Relaxed structures from a DFT study of CH3C(CH)CH2 adsorbed on Al-terminated Al3Ta(110)

They can include metastable forms and reference structures, such as a clean host or a free molecule. Learned potentials proposed many of the starting structures, and made any amorphous part.

A slab (Al66C4H6Ta18), relaxed in rev-vdW-DF2 with the first 48 atoms held:
94
Lattice="10.8783 0 0 -2.7196 12.8247 0 0 0 25" pbc="T T F"
Al 1.36 2.138 6
Al 4.079 2.138 6
Al 6.799 2.138 6
Al 9.518 2.138 6
Al -1.36 6.412 6
Al 1.36 6.412 6
Al 4.079 6.412 6
Al 6.799 6.412 6
Al -1.36 10.687 6
Al 1.36 10.687 6
Al 4.079 10.687 6
Al 6.799 10.687 6
Al 0 0 7.36
Ta 2.72 0 7.36
Al 5.439 0 7.36
Ta 8.159 0 7.36
Ta 0 4.275 7.36
Al 2.72 4.275 7.36
Ta 5.439 4.275 7.36
Al 8.159 4.275 7.36
Al 0 8.55 7.36
Ta 2.72 8.55 7.36
Al 5.439 8.55 7.36
Ta 8.159 8.55 7.36
Al 1.36 2.138 8.72
Al 4.079 2.138 8.72
Al 6.799 2.138 8.72
Al 9.518 2.138 8.72
Al -1.36 6.412 8.72
Al 1.36 6.412 8.72
Al 4.079 6.412 8.72
Al 6.799 6.412 8.72
Al -1.36 10.687 8.72
Al 1.36 10.687 8.72
Al 4.079 10.687 8.72
Al 6.799 10.687 8.72
Ta 0 0 10.079
Al 2.72 0 10.079
Ta 5.439 0 10.079
Al 8.159 0 10.079
Al 0 4.275 10.079
Ta 2.72 4.275 10.079
Al 5.439 4.275 10.079
Ta 8.159 4.275 10.079
Ta 0 8.55 10.079
Al 2.72 8.55 10.079
Ta 5.439 8.55 10.079
Al 8.159 8.55 10.079
Al 1.359 2.131 11.391
Al 9.513 2.131 11.392
Al 1.359 6.413 11.411
Al 4.087 6.409 11.404
Al 6.797 6.397 11.418
Al 9.515 6.408 11.415
Al -1.358 10.679 11.41
Al 1.362 10.685 11.413
Al 4.082 10.687 11.409
Al 6.805 10.68 11.406
Al 6.795 2.143 11.457
Al 4.08 2.162 11.453
Ta 2.719 0 12.782
Ta -0.006 4.276 12.78
Ta 8.16 8.542 12.787
Ta 2.721 8.561 12.784
Ta 5.473 12.807 12.751
Al 2.693 4.288 12.915
Ta 5.42 4.272 12.879
Al 5.463 0.033 12.984
Al 0.002 8.551 13.006
Al 5.442 8.567 12.993
Al -2.704 12.799 12.981
Al 8.149 4.234 13.051
Al 1.334 2.125 14.017
Al 9.578 2.099 14.004
Al 4.066 6.451 14.028
Al -1.347 10.689 14.047
Al 4.09 10.702 14.045
Al 6.809 10.686 14.043
Al 3.998 2.058 14.134
Al -1.36 6.41 14.053
Al 1.358 6.416 14.055
Al 6.801 6.433 14.053
Al 1.369 10.696 14.053
Al 6.946 2.017 14.198
C 4.64 3.467 15.365
H 3.931 4.262 15.637
C 6.598 2.197 16.197
C 5.745 3.38 16.207
H 6.058 1.271 16.449
H 7.508 2.276 16.806
H 7.163 4.762 17.037
H 5.487 5.394 16.989
C 6.098 4.494 17.149
H 5.976 4.155 18.191

A slab (Al66C4H6Ta18), relaxed in rev-vdW-DF2 with the first 48 atoms held:
94
Lattice="10.8783 0 0 -2.7196 12.8247 0 0 0 25" pbc="T T F"
Al 1.36 2.138 6
Al 4.079 2.138 6
Al 6.799 2.138 6
Al 9.518 2.138 6
Al -1.36 6.412 6
Al 1.36 6.412 6
Al 4.079 6.412 6
Al 6.799 6.412 6
Al -1.36 10.687 6
Al 1.36 10.687 6
Al 4.079 10.687 6
Al 6.799 10.687 6
Al 0 0 7.36
Ta 2.72 0 7.36
Al 5.439 0 7.36
Ta 8.159 0 7.36
Ta 0 4.275 7.36
Al 2.72 4.275 7.36
Ta 5.439 4.275 7.36
Al 8.159 4.275 7.36
Al 0 8.55 7.36
Ta 2.72 8.55 7.36
Al 5.439 8.55 7.36
Ta 8.159 8.55 7.36
Al 1.36 2.138 8.72
Al 4.079 2.138 8.72
Al 6.799 2.138 8.72
Al 9.518 2.138 8.72
Al -1.36 6.412 8.72
Al 1.36 6.412 8.72
Al 4.079 6.412 8.72
Al 6.799 6.412 8.72
Al -1.36 10.687 8.72
Al 1.36 10.687 8.72
Al 4.079 10.687 8.72
Al 6.799 10.687 8.72
Ta 0 0 10.079
Al 2.72 0 10.079
Ta 5.439 0 10.079
Al 8.159 0 10.079
Al 0 4.275 10.079
Ta 2.72 4.275 10.079
Al 5.439 4.275 10.079
Ta 8.159 4.275 10.079
Ta 0 8.55 10.079
Al 2.72 8.55 10.079
Ta 5.439 8.55 10.079
Al 8.159 8.55 10.079
Al 1.36 2.135 11.413
Al 4.079 2.134 11.411
Al 6.798 2.138 11.409
Al 9.52 2.139 11.413
Al 1.361 6.415 11.416
Al 4.08 6.411 11.411
Al 6.796 6.41 11.413
Al 9.515 6.416 11.396
Al 4.077 10.685 11.407
Al 6.804 10.684 11.412
Al -1.352 10.685 11.487
Al 1.35 10.687 11.455
Ta 2.721 0.032 12.737
Ta 8.163 0.009 12.792
Ta -0.005 4.306 12.81
Ta 5.44 4.271 12.793
Ta 2.727 8.549 12.768
Ta 8.143 8.542 12.762
Al -0.006 8.553 12.905
Al 2.719 4.29 13.007
Al 8.153 4.274 12.991
Al 5.436 8.547 12.991
Al -2.698 12.792 13.046
Al 2.707 12.798 13.015
Al 4.066 2.13 14.043
Al 6.798 2.133 14.046
Al 9.531 2.141 14.048
Al 6.791 6.425 14.048
Al 9.509 6.43 14.039
Al 4.095 10.667 14.045
Al 1.365 2.137 14.05
Al 4.082 6.427 14.052
Al 1.37 6.464 14.086
Al 6.783 10.66 14.051
Al 1.374 10.661 14.175
Al -1.384 10.64 14.282
C 0.013 10.463 15.705
H -1.396 8.111 16.081
H 0.212 11.429 16.205
C -0.439 8.169 16.604
C 0.294 9.315 16.581
H 2.429 9.479 16.859
H -0.181 7.346 17.273
C 1.509 9.43 17.47
H 1.468 10.362 18.056
H 1.598 8.583 18.163

A slab (Al66C4H6Ta18), relaxed in rev-vdW-DF2 with the first 48 atoms held:
94
Lattice="10.8783 0 0 -2.7196 12.8247 0 0 0 25" pbc="T T F"
Al 1.36 2.138 6
Al 4.079 2.138 6
Al 6.799 2.138 6
Al 9.518 2.138 6
Al -1.36 6.412 6
Al 1.36 6.412 6
Al 4.079 6.412 6
Al 6.799 6.412 6
Al -1.36 10.687 6
Al 1.36 10.687 6
Al 4.079 10.687 6
Al 6.799 10.687 6
Al 0 0 7.36
Ta 2.72 0 7.36
Al 5.439 0 7.36
Ta 8.159 0 7.36
Ta 0 4.275 7.36
Al 2.72 4.275 7.36
Ta 5.439 4.275 7.36
Al 8.159 4.275 7.36
Al 0 8.55 7.36
Ta 2.72 8.55 7.36
Al 5.439 8.55 7.36
Ta 8.159 8.55 7.36
Al 1.36 2.138 8.72
Al 4.079 2.138 8.72
Al 6.799 2.138 8.72
Al 9.518 2.138 8.72
Al -1.36 6.412 8.72
Al 1.36 6.412 8.72
Al 4.079 6.412 8.72
Al 6.799 6.412 8.72
Al -1.36 10.687 8.72
Al 1.36 10.687 8.72
Al 4.079 10.687 8.72
Al 6.799 10.687 8.72
Ta 0 0 10.079
Al 2.72 0 10.079
Ta 5.439 0 10.079
Al 8.159 0 10.079
Al 0 4.275 10.079
Ta 2.72 4.275 10.079
Al 5.439 4.275 10.079
Ta 8.159 4.275 10.079
Ta 0 8.55 10.079
Al 2.72 8.55 10.079
Ta 5.439 8.55 10.079
Al 8.159 8.55 10.079
Al 1.357 2.133 11.41
Al 4.079 2.136 11.407
Al 6.799 2.135 11.408
Al 9.516 2.131 11.409
Al -1.355 6.408 11.405
Al 4.068 6.423 11.432
Al 6.793 6.41 11.405
Al -1.357 10.685 11.412
Al 1.365 10.679 11.408
Al 4.078 10.681 11.413
Al 6.8 10.688 11.412
Al 1.368 6.422 11.469
Ta 2.721 0 12.787
Ta 8.158 0 12.783
Ta -0.011 4.261 12.777
Ta 5.436 4.275 12.77
Ta 2.741 8.545 12.839
Ta 8.162 8.561 12.776
Al 5.441 0.011 12.995
Al 2.713 4.274 12.952
Al 8.153 4.263 12.988
Al 0 8.519 12.998
Al 5.46 8.543 13.009
Al -2.719 12.823 13.002
Al 4.077 2.137 14.045
Al 6.792 2.142 14.044
Al 9.516 2.137 14.044
Al 6.82 6.406 14.03
Al 9.465 6.409 14.038
Al -1.358 10.685 14.049
Al 1.356 10.711 14.038
Al 4.091 10.71 14.047
Al 1.358 2.138 14.053
Al 4.152 6.359 14.116
Al 6.804 10.691 14.051
Al 1.209 6.287 14.18
C 2.544 7.263 15.226
H 2.229 8.309 15.377
H 3.233 4.744 16.087
C 3.523 6.873 16.255
H 4.728 8.675 16.278
C 3.827 5.561 16.506
C 4.249 7.974 16.984
H 4.627 5.288 17.194
H 3.524 8.56 17.573
H 5.014 7.58 17.666

A slab (Al66C4H6Ta18), relaxed in rev-vdW-DF2 with the first 48 atoms held:
94
Lattice="10.8783 0 0 -2.7196 12.8247 0 0 0 25" pbc="T T F"
Al 1.36 2.138 6
Al 4.079 2.138 6
Al 6.799 2.138 6
Al 9.518 2.138 6
Al -1.36 6.412 6
Al 1.36 6.412 6
Al 4.079 6.412 6
Al 6.799 6.412 6
Al -1.36 10.687 6
Al 1.36 10.687 6
Al 4.079 10.687 6
Al 6.799 10.687 6
Al 0 0 7.36
Ta 2.72 0 7.36
Al 5.439 0 7.36
Ta 8.159 0 7.36
Ta 0 4.275 7.36
Al 2.72 4.275 7.36
Ta 5.439 4.275 7.36
Al 8.159 4.275 7.36
Al 0 8.55 7.36
Ta 2.72 8.55 7.36
Al 5.439 8.55 7.36
Ta 8.159 8.55 7.36
Al 1.36 2.138 8.72
Al 4.079 2.138 8.72
Al 6.799 2.138 8.72
Al 9.518 2.138 8.72
Al -1.36 6.412 8.72
Al 1.36 6.412 8.72
Al 4.079 6.412 8.72
Al 6.799 6.412 8.72
Al -1.36 10.687 8.72
Al 1.36 10.687 8.72
Al 4.079 10.687 8.72
Al 6.799 10.687 8.72
Ta 0 0 10.079
Al 2.72 0 10.079
Ta 5.439 0 10.079
Al 8.159 0 10.079
Al 0 4.275 10.079
Ta 2.72 4.275 10.079
Al 5.439 4.275 10.079
Ta 8.159 4.275 10.079
Ta 0 8.55 10.079
Al 2.72 8.55 10.079
Ta 5.439 8.55 10.079
Al 8.159 8.55 10.079
Al 1.362 2.136 11.421
Al 4.077 2.138 11.418
Al 6.803 2.14 11.41
Al 9.526 2.137 11.417
Al -1.357 6.413 11.418
Al 4.072 6.416 11.416
Al 6.795 6.408 11.409
Al 1.36 10.688 11.368
Al 4.082 10.693 11.412
Al 6.801 10.684 11.412
Al 1.354 6.418 11.482
Al -1.363 10.681 11.477
Ta 8.135 8.529 12.739
Ta 8.178 0.005 12.798
Ta -0.008 4.276 12.77
Ta 5.427 4.267 12.798
Al 0.004 8.557 12.827
Ta 2.735 8.572 12.763
Ta 0.022 12.781 12.818
Al 5.464 0.022 12.972
Al 8.158 4.291 13.011
Al 5.437 8.549 12.989
Al 2.691 4.322 13.07
Al -2.691 12.763 13.065
Al 9.543 2.145 14.048
Al 6.77 6.433 14.044
Al 1.419 10.705 13.975
Al 4.123 10.681 14.047
Al 1.36 2.134 14.06
Al 4.062 2.127 14.053
Al 6.804 2.142 14.052
Al 4.072 6.447 14.061
Al 9.493 6.461 14.104
Al 6.827 10.643 14.051
Al 1.33 6.564 14.299
Al -1.314 10.424 14.32
C -0.089 6.918 15.752
H 0.696 9.588 15.936
C -0.382 9.431 16.107
H -0.345 5.984 16.287
C -0.681 8.043 16.373
H -0.738 10.108 16.898
H 8.155 8.302 16.976
C 9.074 7.818 17.355
H 8.863 6.752 17.51
H -1.575 8.285 18.326

A slab (Al66C4H6Ta18), relaxed in rev-vdW-DF2 with the first 48 atoms held:
94
Lattice="10.8783 0 0 -2.7196 12.8247 0 0 0 25" pbc="T T F"
Al 1.36 2.138 6
Al 4.079 2.138 6
Al 6.799 2.138 6
Al 9.518 2.138 6
Al -1.36 6.412 6
Al 1.36 6.412 6
Al 4.079 6.412 6
Al 6.799 6.412 6
Al -1.36 10.687 6
Al 1.36 10.687 6
Al 4.079 10.687 6
Al 6.799 10.687 6
Al 0 0 7.36
Ta 2.72 0 7.36
Al 5.439 0 7.36
Ta 8.159 0 7.36
Ta 0 4.275 7.36
Al 2.72 4.275 7.36
Ta 5.439 4.275 7.36
Al 8.159 4.275 7.36
Al 0 8.55 7.36
Ta 2.72 8.55 7.36
Al 5.439 8.55 7.36
Ta 8.159 8.55 7.36
Al 1.36 2.138 8.72
Al 4.079 2.138 8.72
Al 6.799 2.138 8.72
Al 9.518 2.138 8.72
Al -1.36 6.412 8.72
Al 1.36 6.412 8.72
Al 4.079 6.412 8.72
Al 6.799 6.412 8.72
Al -1.36 10.687 8.72
Al 1.36 10.687 8.72
Al 4.079 10.687 8.72
Al 6.799 10.687 8.72
Ta 0 0 10.079
Al 2.72 0 10.079
Ta 5.439 0 10.079
Al 8.159 0 10.079
Al 0 4.275 10.079
Ta 2.72 4.275 10.079
Al 5.439 4.275 10.079
Ta 8.159 4.275 10.079
Ta 0 8.55 10.079
Al 2.72 8.55 10.079
Ta 5.439 8.55 10.079
Al 8.159 8.55 10.079
Al 1.358 2.14 11.412
Al 4.076 2.135 11.397
Al 6.8 2.134 11.414
Al 9.52 2.138 11.412
Al -1.359 6.412 11.409
Al 1.359 6.419 11.412
Al 4.079 6.413 11.413
Al 6.798 6.408 11.413
Al -1.355 10.69 11.412
Al 6.797 10.69 11.406
Al 1.368 10.689 11.485
Al 4.07 10.689 11.457
Ta 2.724 8.519 12.737
Ta 2.705 0.006 12.761
Ta 8.168 0.003 12.768
Ta 5.44 4.243 12.809
Ta -0.005 4.28 12.793
Ta 8.159 8.539 12.791
Al 2.713 12.821 12.905
Al 10.876 0.002 12.991
Al 2.714 4.276 12.997
Al 8.159 4.26 13.001
Al 0.022 8.591 13.039
Al 5.426 8.568 13.023
Al 1.357 2.123 14.048
Al 4.068 2.117 14.04
Al -1.357 6.416 14.041
Al 1.372 6.424 14.047
Al 6.789 6.406 14.049
Al 6.812 10.706 14.043
Al 6.806 2.089 14.085
Al 9.526 2.126 14.051
Al 4.076 6.413 14.051
Al -1.38 10.715 14.052
Al 4.094 10.711 14.175
Al 1.335 10.738 14.281
C 2.733 10.918 15.704
H 4.018 0.427 16.085
H 2.934 9.954 16.208
C 4.98 0.382 16.602
C 3.007 12.07 16.576
H 5.146 11.939 16.839
H 5.232 1.21 17.269
C 4.229 11.97 17.457
H 4.208 11.035 18.039
H 4.31 12.816 18.153
